Relaxed structures from a DFT study of Fe on Mo's site in MoSi2 (I4/mmm)

They can include metastable forms and reference structures, such as a clean host or a free molecule. Learned potentials proposed many of the starting structures, and made any amorphous part.

A periodic cell (FeMo35Si72, net moment 1.6 μB), relaxed in PBEsol:
108
Lattice="9.5715 0 0 0 9.5715 0 0 0 15.641" pbc="T T T"
Fe 0 0 0
Mo 3.201 0 0
Mo 6.371 0 0
Mo 0 3.201 0
Mo 3.185 3.185 0
Mo 6.387 3.185 0
Mo 0 6.371 0
Mo 3.185 6.387 0
Mo 6.387 6.387 0
Si 1.573 1.573 1.267
Si 4.786 1.602 1.293
Si 7.999 1.573 1.267
Si 1.602 4.786 1.293
Si 4.786 4.786 1.282
Si 7.97 4.786 1.293
Si 1.573 7.999 1.267
Si 4.786 7.97 1.293
Si 7.999 7.999 1.267
Si 0 0 2.609
Si 3.194 0 2.612
Si 6.378 0 2.612
Si 0 3.194 2.612
Si 3.185 3.185 2.615
Si 6.386 3.185 2.615
Si 0 6.378 2.612
Si 3.185 6.386 2.615
Si 6.386 6.386 2.615
Mo 1.588 1.588 3.895
Mo 4.786 1.595 3.91
Mo 7.983 1.588 3.895
Mo 1.595 4.786 3.91
Mo 4.786 4.786 3.902
Mo 7.977 4.786 3.91
Mo 1.588 7.983 3.895
Mo 4.786 7.977 3.91
Mo 7.983 7.983 3.895
Si 0 0 5.197
Si 3.191 0 5.197
Si 6.38 0 5.197
Si 0 3.191 5.197
Si 3.19 3.19 5.195
Si 6.382 3.19 5.195
Si 0 6.38 5.197
Si 3.19 6.382 5.195
Si 6.382 6.382 5.195
Si 1.596 1.596 6.529
Si 4.786 1.596 6.53
Si 7.976 1.596 6.529
Si 1.596 4.786 6.53
Si 4.786 4.786 6.528
Si 7.975 4.786 6.53
Si 1.596 7.976 6.529
Si 4.786 7.975 6.53
Si 7.976 7.976 6.529
Mo 0 0 7.82
Mo 3.189 0 7.82
Mo 6.383 0 7.82
Mo 0 3.189 7.82
Mo 3.19 3.19 7.82
Mo 6.381 3.19 7.82
Mo 0 6.383 7.82
Mo 3.19 6.381 7.82
Mo 6.381 6.381 7.82
Si 1.596 1.596 9.112
Si 4.786 1.596 9.111
Si 7.976 1.596 9.112
Si 1.596 4.786 9.111
Si 4.786 4.786 9.113
Si 7.975 4.786 9.111
Si 1.596 7.976 9.112
Si 4.786 7.975 9.111
Si 7.976 7.976 9.112
Si 0 0 10.444
Si 3.191 0 10.444
Si 6.38 0 10.444
Si 0 3.191 10.444
Si 3.19 3.19 10.446
Si 6.382 3.19 10.446
Si 0 6.38 10.444
Si 3.19 6.382 10.446
Si 6.382 6.382 10.446
Mo 1.588 1.588 11.746
Mo 4.786 1.595 11.731
Mo 7.983 1.588 11.746
Mo 1.595 4.786 11.731
Mo 4.786 4.786 11.739
Mo 7.977 4.786 11.731
Mo 1.588 7.983 11.746
Mo 4.786 7.977 11.731
Mo 7.983 7.983 11.746
Si 0 0 13.032
Si 3.194 0 13.029
Si 6.378 0 13.029
Si 0 3.194 13.029
Si 3.185 3.185 13.026
Si 6.386 3.185 13.026
Si 0 6.378 13.029
Si 3.185 6.386 13.026
Si 6.386 6.386 13.026
Si 4.786 1.602 14.348
Si 1.602 4.786 14.348
Si 7.97 4.786 14.348
Si 4.786 7.97 14.348
Si 1.573 1.573 14.374
Si 7.999 1.573 14.374
Si 4.786 4.786 14.359
Si 1.573 7.999 14.374
Si 7.999 7.999 14.374

A periodic cell (FeMo35Si72, net moment 1.9 μB), relaxed in r2SCAN:
108
Lattice="9.6055 0 0 0 9.6055 0 0 0 15.636" pbc="T T T"
Fe 0 0 0
Mo 3.216 0 0
Mo 6.389 0 0
Mo 0 3.216 0
Mo 3.198 3.198 0
Mo 6.408 3.198 0
Mo 0 6.389 0
Mo 3.198 6.408 0
Mo 6.408 6.408 0
Si 1.577 1.577 1.264
Si 4.803 1.607 1.29
Si 8.028 1.577 1.264
Si 1.607 4.803 1.29
Si 4.803 4.803 1.279
Si 7.998 4.803 1.29
Si 1.577 8.028 1.264
Si 4.803 7.998 1.29
Si 8.028 8.028 1.264
Si 0 0 2.62
Si 3.206 0 2.612
Si 6.4 0 2.612
Si 0 3.206 2.612
Si 3.197 3.197 2.616
Si 6.408 3.197 2.616
Si 0 6.4 2.612
Si 3.197 6.408 2.616
Si 6.408 6.408 2.616
Mo 1.596 1.596 3.896
Mo 4.803 1.601 3.91
Mo 8.01 1.596 3.896
Mo 1.601 4.803 3.91
Mo 4.803 4.803 3.902
Mo 8.005 4.803 3.91
Mo 1.596 8.01 3.896
Mo 4.803 8.005 3.91
Mo 8.01 8.01 3.896
Si 0 0 5.194
Si 3.203 0 5.193
Si 6.403 0 5.193
Si 0 3.203 5.193
Si 3.201 3.201 5.192
Si 6.404 3.201 5.192
Si 0 6.403 5.193
Si 3.201 6.404 5.192
Si 6.404 6.404 5.192
Si 1.602 1.602 6.529
Si 4.803 1.602 6.53
Si 8.004 1.602 6.529
Si 1.602 4.803 6.53
Si 4.803 4.803 6.528
Si 8.004 4.803 6.53
Si 1.602 8.004 6.529
Si 4.803 8.004 6.53
Si 8.004 8.004 6.529
Mo 0 0 7.818
Mo 3.2 0 7.818
Mo 6.405 0 7.818
Mo 0 3.2 7.818
Mo 3.202 3.202 7.818
Mo 6.403 3.202 7.818
Mo 0 6.405 7.818
Mo 3.202 6.403 7.818
Mo 6.403 6.403 7.818
Si 1.602 1.602 9.107
Si 4.803 1.602 9.106
Si 8.004 1.602 9.107
Si 1.602 4.803 9.106
Si 4.803 4.803 9.108
Si 8.004 4.803 9.106
Si 1.602 8.004 9.107
Si 4.803 8.004 9.106
Si 8.004 8.004 9.107
Si 0 0 10.442
Si 3.203 0 10.443
Si 6.403 0 10.443
Si 0 3.203 10.443
Si 3.201 3.201 10.444
Si 6.404 3.201 10.444
Si 0 6.403 10.443
Si 3.201 6.404 10.444
Si 6.404 6.404 10.444
Mo 1.596 1.596 11.74
Mo 4.803 1.601 11.726
Mo 8.01 1.596 11.74
Mo 1.601 4.803 11.726
Mo 4.803 4.803 11.734
Mo 8.005 4.803 11.726
Mo 1.596 8.01 11.74
Mo 4.803 8.005 11.726
Mo 8.01 8.01 11.74
Si 0 0 13.016
Si 3.206 0 13.024
Si 6.4 0 13.024
Si 0 3.206 13.024
Si 3.197 3.197 13.02
Si 6.408 3.197 13.02
Si 0 6.4 13.024
Si 3.197 6.408 13.02
Si 6.408 6.408 13.02
Si 4.803 1.607 14.346
Si 1.607 4.803 14.346
Si 7.998 4.803 14.346
Si 4.803 7.998 14.346
Si 1.577 1.577 14.372
Si 8.028 1.577 14.372
Si 4.803 4.803 14.357
Si 1.577 8.028 14.372
Si 8.028 8.028 14.372

A periodic cell (FeMo35Si72, net moment 1.8 μB), relaxed in RPBE:
108
Lattice="9.6936 0 0 0 9.6936 0 0 0 15.8085" pbc="T T T"
Fe 0 0 0
Mo 3.244 0 0
Mo 6.449 0 0
Mo 0 3.244 0
Mo 3.227 3.227 0
Mo 6.467 3.227 0
Mo 0 6.449 0
Mo 3.227 6.467 0
Mo 6.467 6.467 0
Si 1.595 1.595 1.281
Si 4.847 1.622 1.307
Si 8.099 1.595 1.281
Si 1.622 4.847 1.307
Si 4.847 4.847 1.296
Si 8.071 4.847 1.307
Si 1.595 8.099 1.281
Si 4.847 8.071 1.307
Si 8.099 8.099 1.281
Si 0 0 2.64
Si 3.234 0 2.64
Si 6.459 0 2.64
Si 0 3.234 2.64
Si 3.226 3.226 2.643
Si 6.467 3.226 2.643
Si 0 6.459 2.64
Si 3.226 6.467 2.643
Si 6.467 6.467 2.643
Mo 1.61 1.61 3.938
Mo 8.084 1.61 3.938
Mo 4.847 4.847 3.945
Mo 1.61 8.084 3.938
Mo 8.084 8.084 3.938
Mo 4.847 1.615 3.953
Mo 1.615 4.847 3.953
Mo 8.078 4.847 3.953
Mo 4.847 8.078 3.953
Si 0 0 5.252
Si 3.232 0 5.253
Si 6.461 0 5.253
Si 0 3.232 5.253
Si 3.23 3.23 5.251
Si 6.463 3.23 5.251
Si 0 6.461 5.253
Si 3.23 6.463 5.251
Si 6.463 6.463 5.251
Si 1.616 1.616 6.599
Si 4.847 1.617 6.6
Si 8.077 1.616 6.599
Si 1.617 4.847 6.6
Si 4.847 4.847 6.598
Si 8.077 4.847 6.6
Si 1.616 8.077 6.599
Si 4.847 8.077 6.6
Si 8.077 8.077 6.599
Mo 0 0 7.904
Mo 3.229 0 7.904
Mo 6.464 0 7.904
Mo 0 3.229 7.904
Mo 3.231 3.231 7.904
Mo 6.462 3.231 7.904
Mo 0 6.464 7.904
Mo 3.231 6.462 7.904
Mo 6.462 6.462 7.904
Si 1.616 1.616 9.21
Si 4.847 1.617 9.208
Si 8.077 1.616 9.21
Si 1.617 4.847 9.208
Si 4.847 4.847 9.21
Si 8.077 4.847 9.208
Si 1.616 8.077 9.21
Si 4.847 8.077 9.208
Si 8.077 8.077 9.21
Si 0 0 10.557
Si 3.232 0 10.556
Si 6.461 0 10.556
Si 0 3.232 10.556
Si 3.23 3.23 10.557
Si 6.463 3.23 10.557
Si 0 6.461 10.556
Si 3.23 6.463 10.557
Si 6.463 6.463 10.557
Mo 1.61 1.61 11.871
Mo 4.847 1.615 11.856
Mo 8.084 1.61 11.871
Mo 1.615 4.847 11.856
Mo 4.847 4.847 11.864
Mo 8.078 4.847 11.856
Mo 1.61 8.084 11.871
Mo 4.847 8.078 11.856
Mo 8.084 8.084 11.871
Si 0 0 13.169
Si 3.234 0 13.168
Si 6.459 0 13.168
Si 0 3.234 13.168
Si 3.226 3.226 13.165
Si 6.467 3.226 13.165
Si 0 6.459 13.168
Si 3.226 6.467 13.165
Si 6.467 6.467 13.165
Si 1.595 1.595 14.528
Si 4.847 1.622 14.502
Si 8.099 1.595 14.528
Si 1.622 4.847 14.502
Si 4.847 4.847 14.512
Si 8.071 4.847 14.502
Si 1.595 8.099 14.528
Si 4.847 8.071 14.502
Si 8.099 8.099 14.528
